Relaxed surfaces of VMgO2 (P4/mmm)

Miller indices refer to the conventional cell with roughly a = 3.0 Å, c = 13.0 Å. A slab's termination, or an adsorbate's site, needn't be the most stable one. Unless it was free, the lattice is the bulk crystal's, which may come from another functional.

A (001) slab (6 Mg, 12 O and 6 V atoms), relaxed in r2SCAN+U with the first 8 atoms held:
24
Lattice="4.2789 0 0 0 4.2789 0 0 0 25.1768" pbc="T T F"
O 0 0 11.509
Mg 2.139 0 11.509
Mg 0 2.139 11.509
O 2.139 2.139 11.509
Mg 0 0 13.6
O 2.139 0 13.581
O 0 2.139 13.581
Mg 2.139 2.139 13.6
V 2.139 0 7.313
V 0 2.139 7.313
O 0 0 7.35
O 2.139 2.139 7.35
Mg 0 0 9.415
O 2.139 0 9.436
O 0 2.139 9.436
Mg 2.139 2.139 9.415
O 0 0 15.718
V 2.139 0 15.743
V 0 2.139 15.743
O 2.139 2.139 15.718
V 0 0 17.861
O 2.139 0 17.887
O 0 2.139 17.887
V 2.139 2.139 17.861

A (110) slab (30 Mg, 60 O and 30 V atoms), relaxed in r2SCAN+U:
120
Lattice="4.2789 0 0 0 25.5532 0 0 0 23.1178" pbc="T T F"
O 2.139 0.006 7.23
O 0 2.209 7.235
O 0 10.549 7.231
O 2.139 12.782 7.23
O 0 14.986 7.235
O 0 23.325 7.231
V 2.139 2.175 7.32
O 0 6.388 7.349
V 2.139 10.617 7.277
V 0 12.741 7.265
V 2.139 14.951 7.32
O 0 19.165 7.349
V 2.139 23.394 7.277
V 0 25.517 7.265
Mg 0 4.306 7.377
O 2.139 4.336 7.358
Mg 2.139 6.389 7.398
O 2.139 8.444 7.352
Mg 0 8.464 7.375
Mg 0 17.083 7.377
O 2.139 17.113 7.358
Mg 2.139 19.165 7.398
Mg 0 21.241 7.375
O 2.139 21.221 7.352
O 0 0.005 9.378
V 2.139 0 9.384
V 0 2.157 9.393
O 2.139 2.185 9.416
Mg 2.139 8.488 9.445
V 0 10.624 9.396
O 2.139 10.59 9.392
O 0 12.781 9.378
V 2.139 12.777 9.384
V 0 14.933 9.393
O 2.139 14.961 9.416
Mg 2.139 21.264 9.445
V 0 23.4 9.396
O 2.139 23.367 9.392
O 0 4.306 9.464
Mg 2.139 4.295 9.451
Mg 0 6.39 9.462
O 2.139 6.392 9.478
O 0 8.476 9.462
O 0 17.083 9.464
Mg 2.139 17.071 9.451
Mg 0 19.167 9.462
O 2.139 19.168 9.478
O 0 21.252 9.462
O 2.139 0.002 11.559
O 0 2.177 11.559
V 2.139 2.151 11.559
Mg 0 4.283 11.559
O 2.139 4.302 11.559
O 0 6.392 11.559
Mg 2.139 6.392 11.559
Mg 0 8.496 11.559
O 2.139 8.485 11.559
O 0 10.598 11.559
V 2.139 10.635 11.559
V 0 12.773 11.559
O 2.139 12.778 11.559
V 2.139 14.927 11.559
O 0 14.954 11.559
Mg 0 17.059 11.559
O 2.139 17.078 11.559
O 0 19.168 11.559
Mg 2.139 19.169 11.559
Mg 0 21.272 11.559
O 2.139 21.261 11.559
O 0 23.375 11.559
V 2.139 23.411 11.559
V 0 25.55 11.559
O 2.139 6.392 13.64
O 2.139 19.168 13.64
O 0 0.005 13.74
V 2.139 0 13.734
V 0 2.157 13.725
O 2.139 2.185 13.702
O 0 4.306 13.654
Mg 2.139 4.295 13.667
Mg 0 6.39 13.656
O 0 8.476 13.656
Mg 2.139 8.488 13.673
V 0 10.624 13.722
O 2.139 10.59 13.726
O 0 12.781 13.74
V 2.139 12.777 13.734
V 0 14.933 13.725
O 2.139 14.961 13.702
O 0 17.083 13.654
Mg 2.139 17.071 13.667
Mg 0 19.167 13.656
O 0 21.252 13.656
Mg 2.139 21.264 13.673
V 0 23.4 13.722
O 2.139 23.367 13.726
Mg 0 4.306 15.741
Mg 2.139 6.389 15.72
Mg 0 8.464 15.743
Mg 0 17.083 15.741
Mg 2.139 19.165 15.72
Mg 0 21.241 15.743
V 2.139 2.175 15.798
O 2.139 4.336 15.76
O 0 6.388 15.768
O 2.139 8.444 15.766
V 2.139 10.617 15.841
V 2.139 14.951 15.798
O 2.139 17.113 15.76
O 0 19.165 15.768
O 2.139 21.221 15.766
V 2.139 23.394 15.841
O 2.139 0.006 15.888
O 0 2.209 15.882
O 0 10.549 15.887
V 0 12.741 15.853
O 2.139 12.782 15.888
O 0 14.986 15.882
O 0 23.325 15.887
V 0 25.517 15.853

A (111) slab (18 Mg, 36 O and 18 V atoms), relaxed in r2SCAN+U with the first 28 atoms held:
72
Lattice="4.2789 0 0 -2.1395 12.9545 0 0 0 26.8638" pbc="T T F"
V 0 10.118 11.143
O 2.139 10.081 11.137
O 0 12.248 11.5
V 2.139 12.248 11.5
V 2.139 1.423 11.857
O 0 1.46 11.863
Mg 0 3.531 12.21
O 2.139 3.55 12.213
O 0 5.594 12.555
Mg 2.139 5.594 12.555
O 2.139 7.638 12.897
Mg 0 7.656 12.901
O 0 9.728 13.247
V 2.139 9.764 13.254
V 0 11.894 13.61
O 2.139 11.894 13.61
V 0 1.07 13.967
O 2.139 1.107 13.973
O 0 3.197 14.323
Mg 2.139 3.178 14.32
Mg 0 5.241 14.665
O 2.139 5.241 14.665
O 0 7.285 15.008
Mg 2.139 7.303 15.011
V 0 9.411 15.364
O 2.139 9.374 15.357
O 0 11.541 15.72
V 2.139 11.541 15.72
O 2.139 0.236 7.262
V 0 0.196 7.382
O 0 2.27 7.604
V 2.139 2.251 7.693
Mg 0 4.283 8.101
O 2.139 4.337 8.087
O 0 6.31 8.419
Mg 2.139 6.3 8.464
Mg 0 8.311 8.788
O 2.139 8.316 8.753
O 0 10.333 9.009
V 2.139 10.376 9.032
V 0 12.505 9.238
O 2.139 12.542 9.355
V 0 1.762 9.726
O 2.139 1.795 9.746
O 0 3.884 10.146
Mg 2.139 3.879 10.137
Mg 0 5.94 10.498
O 2.139 5.945 10.51
O 0 7.985 10.843
Mg 2.139 8.001 10.843
O 0 0.75 16.08
V 2.139 0.713 16.087
Mg 0 2.831 16.386
O 2.139 2.834 16.382
O 0 4.887 16.708
Mg 2.139 4.894 16.724
O 2.139 6.948 17.068
Mg 0 6.957 17.074
O 0 9.08 17.511
V 2.139 9.119 17.614
V 0 11.278 17.821
O 2.139 11.269 17.832
V 0 0.426 18.148
O 2.139 0.414 18.243
Mg 2.139 2.498 18.436
O 0 2.52 18.466
Mg 0 4.519 18.753
O 2.139 4.504 18.799
O 0 6.491 19.133
Mg 2.139 6.516 19.114
V 0 8.507 19.514
O 2.139 8.428 19.611

A (112) slab (36 Mg, 72 O and 36 V atoms), relaxed in r2SCAN+U:
144
Lattice="4.2789 0 0 0 26.9482 0 0 0 27.3892" pbc="T T F"
V 0 1.658 7.329
O 2.139 1.707 7.296
V 0 15.132 7.329
O 2.139 15.181 7.296
O 0 3.542 8.084
Mg 2.139 3.517 8.109
O 0 17.016 8.084
Mg 2.139 16.991 8.109
O 2.139 12.161 8.569
O 2.139 25.635 8.569
V 0 12.096 8.652
V 0 25.57 8.652
Mg 0 5.421 8.798
O 2.139 5.422 8.757
Mg 0 18.895 8.798
O 2.139 18.896 8.757
V 2.139 0.696 9.162
O 0 0.814 9.245
V 2.139 14.17 9.162
O 0 14.288 9.245
O 0 7.318 9.417
Mg 2.139 7.338 9.433
O 0 20.793 9.417
Mg 2.139 20.812 9.433
O 2.139 2.731 10.042
Mg 0 2.755 10.046
O 2.139 9.278 9.996
V 0 9.372 9.955
Mg 0 16.229 10.046
O 2.139 16.206 10.042
V 0 22.846 9.955
O 2.139 22.752 9.996
V 2.139 11.349 10.511
V 2.139 24.823 10.511
O 0 11.447 10.583
O 0 24.921 10.583
Mg 2.139 4.709 10.748
Mg 2.139 18.183 10.748
O 0 4.699 10.758
O 0 18.173 10.758
O 2.139 0.01 11.241
O 2.139 13.485 11.241
V 0 0 11.271
V 0 13.474 11.271
Mg 0 6.687 11.41
O 2.139 6.652 11.423
O 2.139 20.126 11.423
Mg 0 20.161 11.41
O 0 2.031 12.006
Mg 2.139 2.012 11.987
O 0 8.675 11.998
V 2.139 8.702 12.027
O 0 15.505 12.006
Mg 2.139 15.486 11.987
O 0 22.149 11.998
V 2.139 22.176 12.027
O 2.139 10.754 12.649
O 2.139 24.228 12.649
Mg 0 4.023 12.721
O 2.139 4.014 12.714
V 0 10.727 12.671
Mg 0 17.497 12.721
O 2.139 17.488 12.714
V 0 24.202 12.671
O 0 12.817 13.307
V 2.139 12.785 13.283
O 0 26.291 13.307
V 2.139 26.259 13.283
O 0 5.997 13.407
Mg 2.139 6.013 13.405
O 0 19.471 13.407
Mg 2.139 19.487 13.405
Mg 0 1.343 13.979
O 2.139 1.357 13.98
Mg 0 14.817 13.979
O 2.139 14.831 13.98
V 0 8.042 14.093
O 2.139 7.993 14.083
V 0 21.516 14.093
O 2.139 21.467 14.083
O 0 3.341 14.675
Mg 2.139 3.344 14.672
O 0 10.083 14.725
V 2.139 10.062 14.716
O 0 16.816 14.675
Mg 2.139 16.819 14.672
V 2.139 23.536 14.716
O 0 23.557 14.725
O 2.139 5.33 15.393
Mg 0 5.355 15.412
V 0 12.117 15.361
O 2.139 12.133 15.353
Mg 0 18.829 15.412
O 2.139 18.804 15.393
V 0 25.591 15.361
O 2.139 25.607 15.353
O 0 0.7 15.965
Mg 2.139 0.684 15.956
O 0 14.174 15.965
Mg 2.139 14.158 15.956
O 0 7.329 16.126
V 2.139 7.365 16.116
O 0 20.803 16.126
V 2.139 20.84 16.116
Mg 0 2.661 16.637
O 2.139 2.654 16.627
Mg 0 16.135 16.637
O 2.139 16.128 16.627
O 2.139 9.454 16.816
O 2.139 22.928 16.816
V 0 9.431 16.861
V 0 22.905 16.861
O 0 4.608 17.349
O 0 18.082 17.349
Mg 2.139 4.627 17.353
O 0 11.561 17.434
V 2.139 11.565 17.375
Mg 2.139 18.101 17.353
O 0 25.035 17.434
V 2.139 25.04 17.375
Mg 0 0.042 17.949
Mg 0 13.517 17.949
O 2.139 0.05 17.977
O 2.139 13.524 17.977
O 2.139 6.623 18.201
O 2.139 20.097 18.201
V 0 6.644 18.275
V 0 20.118 18.275
O 0 1.933 18.634
Mg 2.139 1.957 18.582
O 0 15.408 18.634
Mg 2.139 15.431 18.582
V 2.139 8.654 18.725
V 2.139 22.128 18.725
O 0 8.662 18.788
O 0 22.136 18.788
Mg 0 3.841 19.282
O 2.139 3.82 19.289
Mg 0 17.315 19.282
O 2.139 17.295 19.289
V 2.139 5.685 20.092
V 2.139 19.159 20.092
O 0 5.61 20.152
O 0 19.084 20.152
